Relaxed surfaces of Ti3GeN (Cmcm)

Miller indices refer to the conventional cell with roughly a = 3.2 Å, b = 10.5 Å, c = 8.1 Å. A slab's termination, or an adsorbate's site, needn't be the most stable one. Unless it was free, the lattice is the bulk crystal's, which may come from another functional.

A (130) slab (8 Ge, 8 N and 24 Ti atoms), relaxed in RPBE:
40
Lattice="7.1496 0 0 0 8.1639 0 0 0 22.9475" pbc="T T F"
Ge 2.033 6.123 7.217
Ti 7.018 4.506 7.755
Ti 4.609 6.123 7.763
Ti 7.018 7.74 7.755
N 5.006 0.017 7.898
N 5.006 4.065 7.898
Ge 0.91 2.041 8
Ti 2.991 0.373 8.253
Ti 2.991 3.709 8.253
Ti 5.412 2.041 8.361
Ge 6.991 6.123 9.738
Ti 2.503 6.123 9.951
Ti 4.926 4.443 10.073
Ti 4.926 7.803 10.073
N 2.859 0.014 10.312
N 2.859 4.068 10.312
Ti 0.811 0.421 10.502
Ti 0.811 3.661 10.502
Ti 3.28 2.041 10.644
Ge 5.919 2.041 10.863
Ge 4.807 6.123 12.084
Ti 0.296 6.123 12.304
Ti 2.765 4.503 12.445
Ti 2.765 7.743 12.445
N 0.717 4.095 12.636
N 0.717 8.15 12.636
Ti 5.799 0.361 12.875
Ti 5.799 3.721 12.875
Ti 1.073 2.041 12.996
Ge 3.734 2.041 13.21
Ti 5.314 6.123 14.587
Ti 0.585 4.455 14.695
Ti 0.585 7.791 14.695
Ge 2.666 6.123 14.948
N 5.72 4.099 15.049
N 5.72 8.147 15.049
Ti 3.708 0.424 15.192
Ti 6.117 2.041 15.184
Ti 3.708 3.658 15.192
Ge 1.543 2.041 15.731

A (130) slab with O added as an adsorbate (8 Ge, 8 N, 1 O and 24 Ti atoms), relaxed in RPBE with the first 21 atoms held:
41
Lattice="7.1496 0 0 0 8.1639 0 0 0 22.9475" pbc="T T F"
Ge 2.033 6.123 5.967
Ti 7.018 4.506 6.505
Ti 4.609 6.123 6.513
Ti 7.018 7.74 6.505
N 5.006 0.017 6.648
N 5.006 4.065 6.648
Ge 0.91 2.041 6.75
Ti 2.991 0.373 7.003
Ti 2.991 3.709 7.003
Ti 5.412 2.041 7.111
Ge 6.991 6.123 8.488
Ti 2.503 6.123 8.701
Ti 4.926 4.443 8.823
Ti 4.926 7.803 8.823
N 2.859 0.014 9.062
N 2.859 4.068 9.062
Ti 0.811 0.421 9.252
Ti 0.811 3.661 9.252
Ti 3.28 2.041 9.394
Ge 5.919 2.041 9.613
Ge 4.807 6.123 10.834
Ti 0.292 6.123 11.042
Ti 2.759 4.506 11.177
Ti 2.759 7.74 11.177
N 0.702 4.094 11.384
N 0.702 8.152 11.384
Ti 5.784 0.38 11.638
Ti 5.783 3.702 11.637
Ti 1.037 2.041 11.713
Ge 3.679 2.041 11.955
Ti 5.307 6.123 13.336
Ti 0.629 4.452 13.441
Ti 0.63 7.794 13.441
N 5.787 4.136 13.738
Ge 2.7 6.123 13.736
N 5.787 8.11 13.739
Ti 3.769 0.519 14.045
Ti 6.125 2.041 14.038
Ti 3.769 3.564 14.045
Ge 1.462 2.042 14.426
O 4.482 2.042 15.087
